Relaxed structures: MgB2GeO6

Shear strain was applied to MgB2GeO6 between [1-100] and [0001]. The strain is the decrease of the right angle between them, in hundredths of a radian. Indices refer to the conventional cell of the ordered crystal (R-3). Only the atoms relaxed in the strained cells.

MgB2GeO6 (R-3), relaxed in HSE06 (VASP):
{"group": "R-3", "cell": {"a": 4.569, "c": 14.42}, "sites": [["B", "6c", 0, 0, 0.2416], ["Ge", "3b", 0, 0, 0.5], ["Mg", "3a", 0, 0, 0], ["O", "18f", 0.0219, 0.6441, 0.9105]]}

MgB2GeO6 (R-3), relaxed in PBEsol (VASP):
{"group": "R-3", "cell": {"a": 4.588, "c": 14.376}, "sites": [["B", "6c", 0, 0, 0.2417], ["Ge", "3b", 0, 0, 0.5], ["Mg", "3a", 0, 0, 0], ["O", "18f", 0.0204, 0.7095, 0.2443]]}

MgB2GeO6 (R-3), relaxed in TPSS (VASP):
{"group": "R-3", "cell": {"a": 4.603, "c": 14.454}, "sites": [["B", "6c", 0, 0, 0.2416], ["Ge", "3b", 0, 0, 0.5], ["Mg", "3a", 0, 0, 0], ["O", "18f", 0.0205, 0.3109, 0.2442]]}

MgB2GeO6 (R-3), relaxed in TM (VASP):
{"group": "R-3", "cell": {"a": 4.587, "c": 14.357}, "sites": [["B", "6c", 0, 0, 0.2422], ["Ge", "3b", 0, 0, 0.5], ["Mg", "3a", 0, 0, 0], ["O", "18f", 0.0187, 0.708, 0.2447]]}

MgB2GeO6 (R-3), +1.5% shear strain between [1-100] and [0001], relaxed in HSE06 (VASP):
{"group": "P-1", "cell": {"a": 4.569, "b": 4.569, "c": 5.448, "alpha": 114.07, "beta": 90.0, "gamma": 120.0}, "sites": [["B", "2i", 0.2403, 0.4814, 0.7249], ["Ge", "1f", 0.5, 0, 0.5], ["Mg", "1a", 0, 0, 0], ["O", "2i", 0.069, 0.5372, 0.2688], ["O", "2i", 0.2654, 0.197, 0.7315], ["O", "2i", 0.4684, 0.2028, 0.2681]]}

MgB2GeO6 (R-3), +1.5% shear strain between [1-100] and [0001], relaxed in PBEsol (VASP):
{"group": "P-1", "cell": {"a": 4.588, "b": 4.588, "c": 5.441, "alpha": 114.22, "beta": 90.0, "gamma": 120.0}, "sites": [["B", "2i", 0.2404, 0.4817, 0.7252], ["Ge", "1f", 0.5, 0, 0.5], ["Mg", "1a", 0, 0, 0], ["O", "2i", 0.0681, 0.5341, 0.2674], ["O", "2i", 0.2637, 0.1962, 0.7328], ["O", "2i", 0.4662, 0.2023, 0.2667]]}

MgB2GeO6 (R-3), +1.5% shear strain between [1-100] and [0001], relaxed in r2SCAN (VASP):
{"group": "P-1", "cell": {"a": 4.576, "b": 4.576, "c": 5.436, "alpha": 114.17, "beta": 90.0, "gamma": 120.0}, "sites": [["B", "2i", 0.2409, 0.4826, 0.7267], ["Ge", "1f", 0.5, 0, 0.5], ["Mg", "1a", 0, 0, 0], ["O", "2i", 0.0682, 0.5346, 0.2673], ["O", "2i", 0.2643, 0.1967, 0.7329], ["O", "2i", 0.4665, 0.202, 0.2666]]}

MgB2GeO6 (R-3), +1.5% shear strain between [1-100] and [0001], relaxed in TPSS (VASP):
{"group": "P-1", "cell": {"a": 4.603, "b": 4.603, "c": 5.468, "alpha": 114.17, "beta": 90.0, "gamma": 120.0}, "sites": [["B", "2i", 0.2403, 0.4815, 0.7249], ["Ge", "1f", 0.5, 0, 0.5], ["Mg", "1a", 0, 0, 0], ["O", "2i", 0.0681, 0.5342, 0.2676], ["O", "2i", 0.2637, 0.1963, 0.7326], ["O", "2i", 0.4664, 0.2025, 0.2669]]}

MgB2GeO6 (R-3), +1.5% shear strain between [1-100] and [0001], relaxed in TM (VASP):
{"group": "P-1", "cell": {"a": 4.587, "b": 4.587, "c": 5.431, "alpha": 114.26, "beta": 90.0, "gamma": 120.0}, "sites": [["B", "2i", 0.241, 0.4829, 0.7267], ["Ge", "1f", 0.5, 0, 0.5], ["Mg", "1a", 0, 0, 0], ["O", "2i", 0.0673, 0.5312, 0.266], ["O", "2i", 0.2625, 0.1959, 0.734], ["O", "2i", 0.4642, 0.2014, 0.2653]]}

MgB2GeO6 (R-3), +1.5% shear strain between [1-100] and [0001], relaxed in LDA (SIESTA):
{"group": "P-1", "cell": {"a": 4.57, "b": 4.57, "c": 5.366, "alpha": 114.48, "beta": 90.0, "gamma": 120.0}, "sites": [["B", "2i", 0.2409, 0.4829, 0.7267], ["Ge", "1f", 0.5, 0, 0.5], ["Mg", "1a", 0, 0, 0], ["O", "2i", 0.0663, 0.5301, 0.2654], ["O", "2i", 0.2621, 0.1965, 0.7345], ["O", "2i", 0.4643, 0.2018, 0.2645]]}

MgB2GeO6 (R-3), +3% shear strain between [1-100] and [0001], relaxed in HSE06 (VASP):
{"group": "P-1", "cell": {"a": 4.569, "b": 4.57, "c": 5.414, "alpha": 113.52, "beta": 90.0, "gamma": 120.0}, "sites": [["B", "2i", 0.239, 0.4795, 0.7248], ["Ge", "1f", 0.5, 0, 0.5], ["Mg", "1a", 0, 0, 0], ["O", "2i", 0.0705, 0.5397, 0.2692], ["O", "2i", 0.2643, 0.1951, 0.7314], ["O", "2i", 0.4694, 0.2046, 0.2676]]}

MgB2GeO6 (R-3), +3% shear strain between [1-100] and [0001], relaxed in PBEsol (VASP):
{"group": "P-1", "cell": {"a": 4.588, "b": 4.588, "c": 5.406, "alpha": 113.66, "beta": 90.0, "gamma": 120.0}, "sites": [["B", "2i", 0.2391, 0.4799, 0.7251], ["Ge", "1f", 0.5, 0, 0.5], ["Mg", "1a", 0, 0, 0], ["O", "2i", 0.0696, 0.5364, 0.2678], ["O", "2i", 0.2627, 0.1945, 0.7325], ["O", "2i", 0.4672, 0.204, 0.2661]]}

MgB2GeO6 (R-3), +3% shear strain between [1-100] and [0001], relaxed in r2SCAN (VASP):
{"group": "P-1", "cell": {"a": 4.576, "b": 4.576, "c": 5.401, "alpha": 113.62, "beta": 90.0, "gamma": 120.0}, "sites": [["B", "2i", 0.2396, 0.4808, 0.7266], ["Ge", "1f", 0.5, 0, 0.5], ["Mg", "1a", 0, 0, 0], ["O", "2i", 0.0697, 0.537, 0.2677], ["O", "2i", 0.2633, 0.1949, 0.7327], ["O", "2i", 0.4675, 0.2037, 0.266]]}

MgB2GeO6 (R-3), +3% shear strain between [1-100] and [0001], relaxed in TPSS (VASP):
{"group": "P-1", "cell": {"a": 4.603, "b": 4.603, "c": 5.433, "alpha": 113.61, "beta": 90.0, "gamma": 120.0}, "sites": [["B", "2i", 0.239, 0.4797, 0.7248], ["Ge", "1f", 0.5, 0, 0.5], ["Mg", "1a", 0, 0, 0], ["O", "2i", 0.0695, 0.5365, 0.268], ["O", "2i", 0.2627, 0.1945, 0.7324], ["O", "2i", 0.4674, 0.2042, 0.2664]]}

MgB2GeO6 (R-3), +3% shear strain between [1-100] and [0001], relaxed in TM (VASP):
{"group": "P-1", "cell": {"a": 4.587, "b": 4.588, "c": 5.396, "alpha": 113.71, "beta": 90.0, "gamma": 120.0}, "sites": [["B", "2i", 0.2397, 0.4813, 0.7267], ["Ge", "1f", 0.5, 0, 0.5], ["Mg", "1a", 0, 0, 0], ["O", "2i", 0.0688, 0.5333, 0.2664], ["O", "2i", 0.2616, 0.1943, 0.7337], ["O", "2i", 0.4651, 0.203, 0.2647]]}

MgB2GeO6 (R-3), +3% shear strain between [1-100] and [0001], relaxed in LDA (SIESTA):
{"group": "P-1", "cell": {"a": 4.57, "b": 4.57, "c": 5.332, "alpha": 113.93, "beta": 90.0, "gamma": 120.0}, "sites": [["B", "2i", 0.2396, 0.4814, 0.7267], ["Ge", "1f", 0.5, 0, 0.5], ["Mg", "1a", 0, 0, 0], ["O", "2i", 0.0678, 0.5321, 0.2657], ["O", "2i", 0.2611, 0.1949, 0.734], ["O", "2i", 0.4653, 0.2033, 0.2638]]}

MgB2GeO6 (R-3), +4.5% shear strain between [1-100] and [0001], relaxed in HSE06 (VASP):
{"group": "P-1", "cell": {"a": 4.569, "b": 4.57, "c": 5.379, "alpha": 112.96, "beta": 90.0, "gamma": 119.99}, "sites": [["B", "2i", 0.2377, 0.4776, 0.7248], ["Ge", "1f", 0.5, 0, 0.5], ["Mg", "1a", 0, 0, 0], ["O", "2i", 0.072, 0.5423, 0.2696], ["O", "2i", 0.2634, 0.1934, 0.7312], ["O", "2i", 0.4705, 0.2064, 0.2671]]}

MgB2GeO6 (R-3), +4.5% shear strain between [1-100] and [0001], relaxed in PBEsol (VASP):
{"group": "P-1", "cell": {"a": 4.588, "b": 4.588, "c": 5.371, "alpha": 113.1, "beta": 90.0, "gamma": 119.99}, "sites": [["B", "2i", 0.2378, 0.4782, 0.7251], ["Ge", "1f", 0.5, 0, 0.5], ["Mg", "1a", 0, 0, 0], ["O", "2i", 0.0712, 0.5388, 0.2681], ["O", "2i", 0.2618, 0.1928, 0.7322], ["O", "2i", 0.4683, 0.2056, 0.2655]]}

MgB2GeO6 (R-3), +4.5% shear strain between [1-100] and [0001], relaxed in r2SCAN (VASP):
{"group": "P-1", "cell": {"a": 4.576, "b": 4.576, "c": 5.367, "alpha": 113.06, "beta": 90.0, "gamma": 119.99}, "sites": [["B", "2i", 0.2383, 0.479, 0.7265], ["Ge", "1f", 0.5, 0, 0.5], ["Mg", "1a", 0, 0, 0], ["O", "2i", 0.0712, 0.5394, 0.2681], ["O", "2i", 0.2624, 0.1932, 0.7324], ["O", "2i", 0.4686, 0.2054, 0.2655]]}

MgB2GeO6 (R-3), +4.5% shear strain between [1-100] and [0001], relaxed in TPSS (VASP):
{"group": "P-1", "cell": {"a": 4.603, "b": 4.604, "c": 5.399, "alpha": 113.06, "beta": 90.0, "gamma": 119.99}, "sites": [["B", "2i", 0.2378, 0.478, 0.7248], ["Ge", "1f", 0.5, 0, 0.5], ["Mg", "1a", 0, 0, 0], ["O", "2i", 0.071, 0.5389, 0.2684], ["O", "2i", 0.2618, 0.1928, 0.7321], ["O", "2i", 0.4684, 0.2059, 0.2658]]}

MgB2GeO6 (R-3), +4.5% shear strain between [1-100] and [0001], relaxed in TM (VASP):
{"group": "P-1", "cell": {"a": 4.587, "b": 4.588, "c": 5.362, "alpha": 113.15, "beta": 90.0, "gamma": 119.99}, "sites": [["B", "2i", 0.2384, 0.4796, 0.7266], ["Ge", "1f", 0.5, 0, 0.5], ["Mg", "1a", 0, 0, 0], ["O", "2i", 0.0703, 0.5354, 0.2667], ["O", "2i", 0.2607, 0.1927, 0.7333], ["O", "2i", 0.4661, 0.2045, 0.2641]]}

MgB2GeO6 (R-3), +4.5% shear strain between [1-100] and [0001], relaxed in LDA (SIESTA):
{"group": "P-1", "cell": {"a": 4.57, "b": 4.57, "c": 5.297, "alpha": 113.38, "beta": 90.0, "gamma": 119.99}, "sites": [["B", "2i", 0.2383, 0.4798, 0.7266], ["Ge", "1f", 0.5, 0, 0.5], ["Mg", "1a", 0, 0, 0], ["O", "2i", 0.0693, 0.5342, 0.266], ["O", "2i", 0.2602, 0.1934, 0.7335], ["O", "2i", 0.4663, 0.2047, 0.2631]]}
